Relaxed structures from a DFT study of Sn substituting for Si at the Σ11 (113)[1-10] symmetric tilt grain boundary in fluorite CoSi2

They can include metastable forms and reference structures, such as a clean host or a free molecule. Learned potentials proposed many of the starting structures, and made any amorphous part.

A bicrystal and its third vector (Co60Si119Sn), relaxed in r2SCAN:
180
Lattice="9.3966 6.233 -0.0075 -5.638 6.233 -0.0062 -0.002 -0.026 24.2456" pbc="T T T"
Si -1.751 3.031 0.041
Si 1.752 3 0.038
Si 3.639 9.234 0.037
Si 0.127 9.265 0.03
Si -3.772 4.724 1.109
Si 3.745 4.724 1.104
Si 0.014 4.787 1.14
Si 1.894 11.02 1.126
Si -1.888 6.447 1.377
Si 5.63 6.447 1.382
Si 0.011 0.157 1.497
Si 1.889 6.391 1.483
Co -1.871 4.113 2.035
Co 5.646 4.115 2.031
Co 1.871 4.049 2.053
Co 3.752 10.281 2.053
Si 1.884 1.771 2.292
Si -0.001 8.038 2.28
Si 3.763 8.004 2.292
Si 7.517 8.037 2.286
Si -0.012 3.495 3.297
Si 3.77 3.493 3.274
Si 1.869 9.728 3.282
Si 5.651 9.724 3.272
Co -1.873 7.447 3.448
Co -0.001 1.218 3.491
Co 5.644 7.445 3.454
Co 1.876 7.452 3.478
Si 1.874 5.2 4.045
Si 3.759 11.432 4.045
Si -1.877 5.207 4.057
Si 5.638 5.206 4.054
Si -3.749 6.884 4.723
Si -0.005 6.897 4.745
Si 3.766 6.884 4.727
Si 7.514 6.897 4.748
Co 3.755 4.632 5.245
Co 1.881 10.873 5.249
Co -3.753 4.631 5.252
Co -0.004 4.641 5.265
Si -1.874 8.561 5.543
Si 5.641 8.56 5.547
Si -0.004 2.335 5.562
Si 1.87 8.568 5.55
Si 1.877 4.059 6.43
Si 5.636 4.059 6.43
Si 3.764 10.287 6.421
Si -1.88 4.068 6.451
Co 1.883 1.753 6.733
Co 3.754 7.982 6.731
Co -0.004 8 6.77
Co 7.517 8.003 6.771
Si -3.757 5.743 7.244
Si 3.737 5.741 7.241
Si 7.529 5.745 7.246
Si 0.001 5.745 7.257
Si 0.006 1.2 7.961
Si -1.885 7.437 7.967
Si 1.881 7.435 7.959
Si 5.631 7.434 7.955
Co -1.881 5.201 8.516
Co 1.866 5.181 8.505
Co 5.628 5.191 8.468
Co 3.777 11.409 8.487
Si 1.893 2.869 8.679
Si -0.016 9.143 8.745
Si 3.761 9.101 8.675
Si -1.882 2.909 8.75
Si 1.819 10.875 9.64
Si -3.674 4.613 9.708
Si -0.079 4.636 9.697
Si 3.824 4.612 9.683
Co 0.041 2.358 10.002
Co -1.908 8.531 10.034
Co 5.611 8.538 10.016
Co 1.896 8.603 9.999
Si 0.009 0.08 10.443
Si 5.65 6.206 10.496
Si 1.826 6.314 10.463
Si -1.867 6.163 10.629
Co 1.861 4.008 10.774
Co 3.775 10.248 10.768
Si 3.744 7.807 10.947
Si 7.535 7.964 10.945
Si 1.878 1.564 10.981
Si 0.007 7.99 10.991
Co 7.687 5.698 11.829
Co 3.571 5.626 11.907
Co 0.062 5.63 12.041
Co -3.817 5.585 12.083
Si 5.519 9.453 12.137
Si 0.116 3.241 12.154
Si 3.584 3.236 12.167
Si 2.028 9.517 12.156
Si 0.01 7.72 13.219
Si 3.718 7.729 13.224
Si 7.558 7.813 13.188
Si 1.852 1.423 13.253
Sn 5.659 5.861 13.389
Si -1.875 6.004 13.503
Si 1.885 6.055 13.607
Si 3.712 12.293 13.596
Co 0.011 2.187 14.189
Co -1.899 8.322 14.156
Co 1.881 8.392 14.186
Co 5.629 8.397 14.152
Si -3.762 4.443 14.418
Si -0.006 4.46 14.429
Si 3.723 4.303 14.607
Si 1.901 10.555 14.66
Si -1.894 2.726 15.422
Si 1.868 2.702 15.442
Si -0.021 8.901 15.44
Si 3.789 8.94 15.442
Co -1.888 5.009 15.594
Co 1.87 4.998 15.633
Co 3.769 11.247 15.631
Co 5.623 4.94 15.724
Si -0.002 1.028 16.191
Si -1.887 7.237 16.197
Si 1.879 7.242 16.191
Si 5.636 7.243 16.195
Si -0.017 5.55 16.885
Si -3.752 5.551 16.908
Si 3.747 5.554 16.945
Si 7.515 5.573 16.927
Co 1.877 1.574 17.412
Co -0.006 7.789 17.409
Co 3.756 7.812 17.411
Co 7.515 7.821 17.393
Si -1.887 3.89 17.698
Si 1.878 3.876 17.714
Si 3.767 10.116 17.711
Si 5.627 3.853 17.753
Si -0.006 2.149 18.594
Si -1.884 8.37 18.599
Si 1.874 8.376 18.587
Si 5.638 8.376 18.594
Co -3.756 4.443 18.929
Co 3.747 4.435 18.945
Co -0.007 4.456 18.892
Co 1.885 10.684 18.896
Si -3.767 6.699 19.398
Si 0.005 6.695 19.407
Si 3.75 6.697 19.407
Si 7.523 6.702 19.397
Si -1.876 5.009 20.123
Si 1.864 5.009 20.118
Si 5.641 5.01 20.121
Si 3.757 11.244 20.115
Co -0.003 1.025 20.67
Co -1.881 7.242 20.663
Co 5.639 7.247 20.66
Co 1.876 7.255 20.664
Si -0.01 3.34 20.841
Si 1.871 9.569 20.835
Si 3.759 3.298 20.91
Si 5.643 9.537 20.896
Si 1.946 1.577 21.838
Si 3.828 7.81 21.837
Si -0.082 7.831 21.854
Si 7.436 7.832 21.855
Co -1.855 3.911 22.179
Co 1.843 3.859 22.162
Co 5.662 3.912 22.176
Co 3.728 10.092 22.158
Si 1.901 6.138 22.65
Si 3.78 12.371 22.643
Si -1.895 6.279 22.764
Si 5.624 6.279 22.765
Co -0.007 2.177 22.94
Co 1.876 8.413 22.929
Si -3.766 4.478 23.123
Si 3.748 4.479 23.118
Si -0.005 4.647 23.122
Si 1.878 10.879 23.107
Co -3.837 6.777 24.164
Co 0.056 6.84 24.214
Co 3.683 6.78 24.172
Co 7.573 6.839 24.22
